Relaxed structures: Im-3m Ta(100) on Pnma Pd3B(110)

4 cells of Ta(100) on 1 of Pd3B(110), with [01-1] along [001]; the film is strained by +4.2% and +0.6% in the plane and −3.1% along its normal. The learned potential PET-MAD placed the film on the substrate, for up to three pairs of terminations. DFT then relaxed up to 6 Å on each side of the interface, with the rest of the substrate held and the rest of the film rigid, and the same atoms of each slab alone.

The interface (12 B, 36 Pd and 28 Ta atoms), relaxed in r2SCAN+rVV10:
76
Lattice="4.8517 0 0 0 9.3727 0 0 0 38.4" pbc="T T F"
Pd 4.115 5.835 7.325
Pd 0.986 3.805 8.106
B 2.233 2.295 8.524
Pd 1.74 6.585 8.54
Pd 1.718 0.211 8.663
Pd 4.145 8.193 8.74
Pd 4.172 1.657 8.798
B 4.68 6.204 9.237
Pd 3.34 4.216 9.352
B 0.347 0.403 10.298
Pd 1.521 2.269 10.43
Pd 0.799 4.964 10.757
Pd 3.319 6.506 10.888
Pd 0.916 7.838 10.922
Pd 3.241 0.042 11.098
B 2.777 4.495 11.4
Pd 3.975 2.695 11.595
Pd 0.853 0.653 12.514
B 2.121 8.286 12.661
Pd 1.664 3.372 12.975
Pd 4.005 4.93 13.139
Pd 1.579 6.258 13.149
Pd 4.09 7.816 13.313
B 4.537 2.894 13.64
Pd 3.272 1.124 13.772
Pd 1.579 8.466 14.738
B 0.315 6.696 14.869
Pd 0.724 1.798 15.177
Pd 0.851 4.621 15.393
Pd 3.229 3.254 15.453
Pd 3.262 6.15 15.509
B 2.732 1.223 15.81
Pd 3.929 8.796 16.091
Pd 1.077 6.879 16.867
B 2.185 4.988 17.027
Pd 1.486 0.306 17.302
Pd 4.171 4.562 17.723
Pd 3.939 1.584 17.778
Pd 1.604 3.124 17.879
B 4.437 8.916 18.11
B 4.686 3.004 19.057
Pd 4.723 7.098 19.13
Pd 2.31 5.786 19.182
Pd 2.602 8.559 19.282
Pd 0.248 0.297 20.157
Pd 2.816 2.457 20.257
Pd 0.178 4.658 20.342
B 2.829 7.129 20.929
Ta 0.403 7.203 21.622
Ta 2.755 0.141 21.669
Ta 0.349 2.436 21.689
Ta 2.686 4.824 21.653
Ta 2.817 7.16 23.246
Ta 0.364 0.143 23.296
Ta 2.778 2.483 23.307
Ta 0.335 4.798 23.323
Ta 2.795 0.124 24.893
Ta 0.361 2.467 24.893
Ta 2.785 4.817 24.899
Ta 0.374 7.162 24.888
Ta 0.368 0.128 26.487
Ta 2.794 2.471 26.487
Ta 0.368 4.814 26.487
Ta 2.794 7.157 26.487
Ta 2.793 0.128 28.11
Ta 0.368 2.471 28.11
Ta 2.793 4.814 28.11
Ta 0.368 7.157 28.11
Ta 0.362 0.126 29.752
Ta 2.788 2.469 29.752
Ta 0.362 4.812 29.752
Ta 2.788 7.155 29.752
Ta 2.787 0.125 31.129
Ta 0.361 2.468 31.129
Ta 2.787 4.811 31.129
Ta 0.361 7.155 31.129

The slab of Pnma Pd3B(110) alone (12 B and 36 Pd atoms), relaxed in r2SCAN+rVV10:
48
Lattice="4.8517 0 0 0 9.3727 0 0 0 25.6" pbc="T T F"
Pd 4.115 5.835 6.514
Pd 0.986 3.805 7.295
B 2.233 2.295 7.713
Pd 1.74 6.585 7.728
Pd 1.718 0.211 7.851
Pd 4.145 8.193 7.929
Pd 4.172 1.657 7.986
B 4.68 6.204 8.425
Pd 3.34 4.216 8.54
B 0.347 0.403 9.486
Pd 1.521 2.269 9.618
Pd 0.799 4.964 9.945
Pd 3.319 6.506 10.076
Pd 0.916 7.838 10.11
Pd 3.241 0.042 10.287
B 2.777 4.495 10.589
Pd 3.975 2.695 10.784
Pd 0.853 0.653 11.703
B 2.121 8.286 11.849
Pd 1.664 3.372 12.164
Pd 4.005 4.93 12.327
Pd 1.579 6.258 12.338
Pd 4.09 7.816 12.501
B 4.537 2.894 12.829
Pd 3.272 1.124 12.961
Pd 1.579 8.466 13.926
B 0.315 6.696 14.058
Pd 0.743 1.764 14.389
Pd 3.256 3.327 14.537
Pd 0.833 4.648 14.566
Pd 3.194 6.193 14.699
B 2.705 1.279 15.038
Pd 3.98 8.878 15.196
Pd 0.874 6.866 16.117
B 2.107 5.082 16.323
Pd 1.579 0.147 16.609
Pd 3.948 1.725 16.73
Pd 1.548 3.078 16.806
Pd 4.105 4.626 16.945
Pd 3.3 7.2 17.294
B 4.451 9.133 17.317
B 0.235 3.434 18.444
Pd 1.558 5.327 18.416
Pd 0.465 7.937 18.919
Pd 3.061 0.071 18.953
Pd 0.685 1.506 18.97
Pd 3.187 3.045 19.049
B 2.371 7.499 18.976

The strained slab of Im-3m Ta(100) alone (28 Ta atoms), relaxed in r2SCAN+rVV10:
28
Lattice="4.8517 0 0 0 9.3727 0 0 0 22.4" pbc="T T F"
Ta 2.804 0.151 6.553
Ta 0.378 2.495 6.553
Ta 2.804 4.838 6.553
Ta 0.378 7.181 6.553
Ta 0.378 0.152 7.935
Ta 2.804 2.495 7.935
Ta 0.378 4.838 7.935
Ta 2.804 7.181 7.935
Ta 2.805 0.152 9.561
Ta 0.38 2.495 9.561
Ta 2.805 4.839 9.561
Ta 0.38 7.182 9.561
Ta 0.38 0.153 11.197
Ta 2.806 2.496 11.197
Ta 0.38 4.839 11.197
Ta 2.806 7.182 11.197
Ta 2.805 0.152 12.82
Ta 0.38 2.495 12.82
Ta 2.805 4.839 12.82
Ta 0.38 7.182 12.82
Ta 0.375 0.15 14.462
Ta 2.8 2.494 14.462
Ta 0.375 4.837 14.462
Ta 2.8 7.18 14.462
Ta 2.799 0.15 15.839
Ta 0.373 2.493 15.839
Ta 2.799 4.836 15.839
Ta 0.373 7.179 15.839

The interface (12 B, 36 Pd and 28 Ta atoms), relaxed in r2SCAN+rVV10:
76
Lattice="4.8517 0 0 0 9.3727 0 0 0 38.4" pbc="T T F"
Pd 1.761 6.579 7.694
Pd 1.84 0.214 7.81
B 2.479 2.216 7.816
Pd 4.21 8.161 7.81
Pd 4.367 1.649 7.856
Pd 3.203 4.201 8.339
B 4.785 6.343 8.494
B 0.38 0.425 9.416
Pd 1.526 2.327 9.533
Pd 0.728 4.923 9.813
Pd 3.295 6.471 9.973
Pd 0.914 7.854 10.028
Pd 3.265 0.037 10.2
B 2.74 4.458 10.412
Pd 3.963 2.707 10.665
Pd 0.862 0.673 11.598
B 2.134 8.292 11.768
Pd 1.644 3.404 12.079
Pd 3.993 4.926 12.221
Pd 1.579 6.254 12.231
Pd 4.097 7.802 12.396
B 4.537 2.894 12.722
Pd 3.272 1.124 12.854
Pd 1.579 8.466 13.819
B 0.315 6.696 13.951
Pd 0.762 1.774 14.278
Pd 3.272 3.332 14.442
Pd 0.847 4.66 14.453
Pd 3.179 6.254 14.64
B 2.755 1.254 14.901
Pd 4.053 8.827 15.122
B 2.079 5.109 16.127
Pd 0.863 6.884 16.122
Pd 1.758 0.043 16.423
Pd 3.983 1.651 16.649
Pd 1.544 3.066 16.57
Pd 4.015 4.721 16.821
B 4.668 9.095 17.294
Pd 3.365 7.512 17.726
B 0.162 3.178 18.056
Pd 1.402 5.291 18.298
Pd 0.913 1.156 18.6
Pd 3.09 3.043 18.789
B 2.305 6.765 19.41
Pd 0.718 7.998 19.583
Pd 3.372 0.608 19.881
Pd 3.8 5.439 19.882
Pd 0.747 3.3 20.136
Ta 0.926 0.821 21.277
Ta 1.162 5.606 21.307
Ta 3.396 7.845 21.276
Ta 3.284 3.115 21.405
Ta 3.367 0.809 22.948
Ta 3.475 5.536 22.931
Ta 0.989 7.884 22.887
Ta 0.94 3.185 23.018
Ta 0.967 0.823 24.541
Ta 0.999 5.558 24.527
Ta 3.416 7.876 24.51
Ta 3.402 3.19 24.556
Ta 3.411 0.851 26.138
Ta 0.985 3.194 26.138
Ta 3.411 5.538 26.138
Ta 0.985 7.881 26.138
Ta 0.984 0.851 27.762
Ta 3.41 3.194 27.762
Ta 0.984 5.537 27.762
Ta 3.41 7.881 27.762
Ta 3.405 0.849 29.403
Ta 0.979 3.192 29.403
Ta 3.405 5.535 29.403
Ta 0.979 7.879 29.403
Ta 0.978 0.849 30.78
Ta 3.403 3.192 30.78
Ta 0.978 5.535 30.78
Ta 3.403 7.878 30.78

The slab of Pnma Pd3B(110) alone (12 B and 36 Pd atoms), relaxed in r2SCAN+rVV10:
48
Lattice="4.8517 0 0 0 9.3727 0 0 0 25.6" pbc="T T F"
Pd 1.761 6.579 6.525
Pd 1.84 0.214 6.641
B 2.479 2.216 6.647
Pd 4.21 8.161 6.64
Pd 4.367 1.649 6.687
Pd 3.203 4.201 7.17
B 4.785 6.343 7.324
B 0.38 0.425 8.246
Pd 1.526 2.327 8.364
Pd 0.728 4.923 8.643
Pd 3.295 6.471 8.803
Pd 0.914 7.854 8.859
Pd 3.265 0.037 9.03
B 2.74 4.458 9.243
Pd 3.963 2.707 9.495
Pd 0.862 0.673 10.428
B 2.134 8.292 10.599
Pd 1.644 3.404 10.91
Pd 3.993 4.926 11.052
Pd 1.579 6.254 11.061
Pd 4.097 7.802 11.226
B 4.537 2.894 11.553
Pd 3.272 1.124 11.684
Pd 1.579 8.466 12.65
B 0.315 6.696 12.781
Pd 0.762 1.774 13.109
Pd 3.272 3.332 13.273
Pd 0.847 4.66 13.283
Pd 3.197 6.212 13.432
B 2.733 1.288 13.769
Pd 4.006 8.914 13.903
Pd 0.881 6.879 14.839
B 2.087 5.087 15.011
Pd 1.626 0.16 15.328
Pd 3.945 1.74 15.49
Pd 1.54 3.079 15.536
Pd 4.064 4.619 15.657
Pd 3.328 7.317 16.025
B 4.509 9.158 16.084
Pd 1.543 5.343 17.083
B 0.238 3.449 17.228
Pd 0.722 7.932 17.617
Pd 0.737 1.415 17.662
Pd 3.171 0.034 17.76
Pd 3.167 3.021 17.877
B 2.674 7.346 17.963
Pd 3.893 5.81 18.319
Pd 0.772 3.763 19.134

The interface (12 B, 36 Pd and 28 Ta atoms), relaxed in r2SCAN+rVV10:
76
Lattice="4.8517 0 0 0 9.3727 0 0 0 38.4" pbc="T T F"
Pd 0.986 3.731 7.625
B 2.146 2.156 7.969
Pd 1.616 6.48 8.082
Pd 1.613 0.136 8.196
Pd 4.049 8.049 8.221
Pd 4.102 1.644 8.328
Pd 3.38 4.351 8.748
B 4.583 6.129 8.73
B 0.339 0.459 9.89
Pd 1.556 2.288 9.914
Pd 0.801 4.946 10.276
Pd 3.29 6.507 10.425
Pd 0.877 7.854 10.421
Pd 3.226 0.032 10.581
B 2.784 4.48 10.857
Pd 3.988 2.717 11.065
Pd 0.854 0.675 12.021
B 2.113 8.278 12.151
Pd 1.659 3.393 12.495
Pd 4.005 4.93 12.632
Pd 1.579 6.258 12.643
Pd 4.09 7.816 12.806
B 4.537 2.894 13.134
Pd 3.272 1.124 13.266
Pd 1.579 8.466 14.231
B 0.315 6.696 14.363
Pd 0.762 1.774 14.69
Pd 3.239 3.297 14.902
Pd 0.813 4.625 14.879
Pd 3.216 6.185 14.997
B 2.743 1.278 15.361
Pd 4.008 8.899 15.471
B 2.203 4.926 16.436
Pd 0.944 6.866 16.383
Pd 1.652 0.179 16.915
Pd 4.016 1.704 17.14
Pd 1.597 3.005 17.241
Pd 4.138 4.558 17.276
B 4.547 9.053 17.531
Pd 3.421 7.234 17.614
Pd 1.706 5.364 18.545
B 0.227 3.478 18.857
Pd 0.777 7.911 19.123
Pd 3.054 9.305 19.241
Pd 0.387 1.376 19.596
B 2.719 7.149 19.64
Pd 2.487 3.145 19.905
Pd 4.279 5.448 19.924
Ta 1.987 5.637 21.308
Ta 4.31 7.926 21.341
Ta 4.73 3.25 21.374
Ta 2.306 0.996 21.473
Ta 2.031 7.967 22.943
Ta 4.643 0.94 22.962
Ta 2.212 3.325 22.987
Ta 4.489 5.625 22.979
Ta 2.158 0.948 24.563
Ta 4.589 3.311 24.576
Ta 2.119 5.654 24.578
Ta 4.538 7.98 24.564
Ta 4.567 0.966 26.171
Ta 2.141 3.309 26.171
Ta 4.567 5.652 26.171
Ta 2.141 7.995 26.171
Ta 2.141 0.966 27.794
Ta 4.567 3.309 27.794
Ta 2.141 5.652 27.794
Ta 4.567 7.995 27.794
Ta 4.562 0.964 29.436
Ta 2.136 3.307 29.436
Ta 4.562 5.65 29.436
Ta 2.136 7.993 29.436
Ta 2.134 0.963 30.813
Ta 4.56 3.306 30.813
Ta 2.134 5.649 30.813
Ta 4.56 7.993 30.813

The slab of Pnma Pd3B(110) alone (12 B and 36 Pd atoms), relaxed in r2SCAN+rVV10:
48
Lattice="4.8517 0 0 0 9.3727 0 0 0 25.6" pbc="T T F"
Pd 0.986 3.731 6.676
B 2.146 2.156 7.021
Pd 1.616 6.48 7.133
Pd 1.613 0.136 7.247
Pd 4.049 8.049 7.272
Pd 4.102 1.644 7.38
Pd 3.38 4.351 7.799
B 4.583 6.129 7.781
B 0.339 0.459 8.941
Pd 1.556 2.288 8.965
Pd 0.801 4.946 9.327
Pd 3.29 6.507 9.477
Pd 0.877 7.854 9.472
Pd 3.226 0.032 9.632
B 2.784 4.48 9.908
Pd 3.988 2.717 10.116
Pd 0.854 0.675 11.072
B 2.113 8.278 11.203
Pd 1.659 3.393 11.546
Pd 4.005 4.93 11.684
Pd 1.579 6.258 11.694
Pd 4.09 7.816 11.858
B 4.537 2.894 12.185
Pd 3.272 1.124 12.317
Pd 1.579 8.466 13.283
B 0.315 6.696 13.414
Pd 0.762 1.774 13.742
Pd 3.268 3.327 13.901
Pd 0.832 4.653 13.919
Pd 3.185 6.222 14.063
B 2.734 1.296 14.406
Pd 4.005 8.908 14.536
Pd 0.863 6.861 15.489
B 2.074 5.083 15.637
Pd 1.628 0.166 15.975
Pd 3.972 1.732 16.122
Pd 1.554 3.076 16.143
Pd 4.041 4.638 16.282
Pd 3.298 7.307 16.674
B 4.511 9.119 16.661
B 0.289 3.474 17.845
Pd 1.478 5.236 17.789
Pd 0.768 7.935 18.234
Pd 0.806 1.536 18.323
Pd 3.242 0.095 18.364
Pd 3.255 3.095 18.471
B 2.738 7.461 18.634
Pd 3.86 5.848 18.92
